Relaxed structures from a DFT study of one impact of a neutral 15 eV Ar atom on Si(100)-(2×1), with one Br on each dimer atom; incident along the normal, aimed at a point 0.1 Å from the highest atom, on a line that passes 0.10 Å from Br 2.1 Å above the top and 0.70 Å from Si at the top

They can include metastable forms, forms that only their symmetry keeps from distorting, and reference structures, such as a clean host or a free molecule. Many lattices were held, and may come from another functional. Learned potentials proposed many of the starting structures, and made any amorphous part.

A slab after an impact (16 Br, 32 H and 144 Si atoms), relaxed in r2SCAN with the first 64 atoms held:
192
Lattice="10.8715 10.8715 0 -10.8715 10.8715 0 0 0 27.7" pbc="T T F"
H 0.806 0.806 2.004
H 1.912 1.912 2.004
H -1.914 3.522 2
H 3.524 3.524 2.004
H -0.804 4.632 2
H 4.63 4.63 2.004
H -4.63 6.241 2.004
H 0.804 6.24 2
H 6.242 6.242 2.004
H -3.524 7.348 2.004
H 1.914 7.349 2
H 7.348 7.348 2.004
H -7.35 8.958 2
H -1.912 8.959 2.004
H 3.522 8.958 2
H 8.959 8.959 2.004
H -6.24 10.067 2
H -0.806 10.066 2.004
H 4.632 10.067 2
H 10.066 10.066 2.004
H -4.632 11.676 2
H 0.806 11.677 2.004
H 6.24 11.676 2
H -3.522 12.785 2
H 1.912 12.784 2.004
H 7.349 12.785 2
H -1.914 14.394 2
H 3.524 14.395 2.004
H -0.804 15.503 2
H 4.63 15.502 2.004
H 0.804 17.111 2
H 1.914 18.221 2
Si 0 0 2.927
Si -2.718 2.718 2.927
Si 2.718 2.718 2.927
Si -5.436 5.436 2.927
Si 0 5.436 2.927
Si 5.436 5.436 2.927
Si -8.154 8.154 2.927
Si -2.718 8.154 2.927
Si 2.718 8.154 2.927
Si 8.154 8.154 2.927
Si -5.436 10.872 2.927
Si 0 10.872 2.927
Si 5.436 10.872 2.927
Si -2.718 13.589 2.927
Si 2.718 13.589 2.927
Si 0 16.307 2.927
Si -1.359 1.359 4.286
Si -4.077 4.077 4.286
Si 1.359 4.077 4.286
Si -6.795 6.795 4.286
Si -1.359 6.795 4.286
Si 4.077 6.795 4.286
Si -9.513 9.513 4.286
Si -4.077 9.513 4.286
Si 1.359 9.513 4.286
Si 6.795 9.513 4.286
Si -6.795 12.231 4.286
Si -1.359 12.231 4.286
Si 4.077 12.231 4.286
Si -4.077 14.948 4.286
Si 1.359 14.948 4.286
Si -1.359 17.666 4.286
Si 0 2.718 5.65
Si -2.718 5.436 5.622
Si 2.718 5.436 5.649
Si -5.436 8.153 5.649
Si 0 8.154 5.622
Si 5.435 8.154 5.65
Si -8.154 10.871 5.621
Si -2.718 10.871 5.649
Si 2.718 10.872 5.621
Si 8.153 10.872 5.649
Si -5.436 13.59 5.621
Si 0 13.59 5.649
Si 5.436 13.59 5.622
Si -2.718 16.307 5.621
Si 2.718 16.307 5.649
Si -0.001 19.026 5.621
Si -1.375 4.093 6.987
Si -4.06 6.779 6.987
Si 1.343 6.811 6.987
Si -6.811 9.529 6.986
Si -1.343 9.496 6.987
Si 4.06 9.529 6.987
Si -9.497 12.214 6.987
Si -4.093 12.247 6.987
Si 1.375 12.214 6.987
Si 6.779 12.247 6.987
Si -6.779 14.932 6.987
Si 4.093 14.933 6.987
Si -1.374 14.965 6.986
Si -4.06 17.65 6.987
Si 1.343 17.682 6.986
Si -1.343 20.369 6.987
Si -2.746 2.746 8.342
Si -5.407 5.408 8.341
Si -0.029 5.464 8.34
Si -2.689 8.126 8.341
Si -8.182 8.182 8.339
Si 2.689 8.182 8.341
Si -10.843 10.843 8.341
Si 0.029 10.843 8.341
Si -5.464 10.9 8.339
Si 5.407 10.9 8.34
Si -8.126 13.561 8.341
Si -2.746 13.619 8.339
Si 2.747 13.561 8.34
Si -5.408 16.279 8.34
Si -0.027 16.335 8.34
Si -2.69 18.997 8.341
Si -1.359 1.358 9.603
Si 1.358 4.077 9.603
Si -6.795 6.795 9.602
Si 4.076 6.794 9.602
Si -4.077 9.513 9.602
Si 6.794 9.513 9.603
Si -1.359 12.231 9.602
Si 1.36 14.948 9.602
Si -4.077 4.077 9.782
Si -1.358 6.794 9.783
Si -9.511 9.513 9.782
Si 1.359 9.512 9.782
Si -6.794 12.231 9.782
Si 4.076 12.23 9.782
Si -4.077 14.948 9.782
Si -1.358 17.666 9.781
Si 0 2.718 10.921
Si 2.718 5.435 10.921
Si -5.435 8.154 10.92
Si 5.437 8.152 10.92
Si -2.717 10.87 10.92
Si 8.154 10.871 10.922
Si 0.002 13.588 10.92
Si 2.719 16.307 10.92
Si -2.717 5.434 11.172
Si 0.001 8.153 11.172
Si -8.153 10.872 11.172
Si 2.719 10.87 11.171
Si -5.436 13.59 11.172
Si 5.436 13.588 11.17
Si -2.717 16.306 11.17
Si 0.002 19.025 11.17
Si 1.292 1.426 12.404
Si -1.291 4.007 12.407
Si 4.01 4.144 12.405
Si 1.43 6.726 12.407
Si -4.143 6.863 12.405
Si 6.729 6.862 12.404
Si -6.727 9.444 12.405
Si 4.147 9.445 12.406
Si -1.425 9.58 12.406
Si 9.447 9.58 12.404
Si -4.008 12.162 12.404
Si 6.864 12.163 12.406
Si 1.292 12.296 12.405
Si -1.289 14.879 12.404
Si 4.01 15.015 12.404
Si 1.428 17.598 12.405
Si -0.502 0.504 13.609
Si -2.21 2.209 13.61
Si 2.214 3.222 13.609
Si 0.507 4.93 13.61
Si -5.939 5.94 13.608
Si 4.933 5.94 13.61
Si -7.647 7.647 13.609
Si 3.225 7.648 13.61
Si -3.221 8.659 13.61
Si 7.65 8.659 13.608
Si -4.93 10.366 13.608
Si 5.942 10.367 13.612
Si -0.504 11.376 13.61
Si -2.211 13.083 13.607
Si 2.214 14.093 13.609
Si 0.507 15.801 13.608
Br -2.72 2.725 15.716
Br -5.43 5.43 15.71
Br -0.001 5.44 15.712
Br -8.156 8.157 15.712
Br -2.712 8.15 15.713
Br 2.715 8.156 15.713
Br -10.864 10.864 15.711
Br -5.44 10.878 15.71
Br 0.004 10.868 15.713
Br 5.431 10.875 15.714
Br -8.146 13.58 15.708
Br -2.72 13.593 15.71
Br 2.723 13.584 15.712
Br -5.432 16.302 15.713
Br -0.002 16.31 15.711
Br -2.712 19.021 15.71
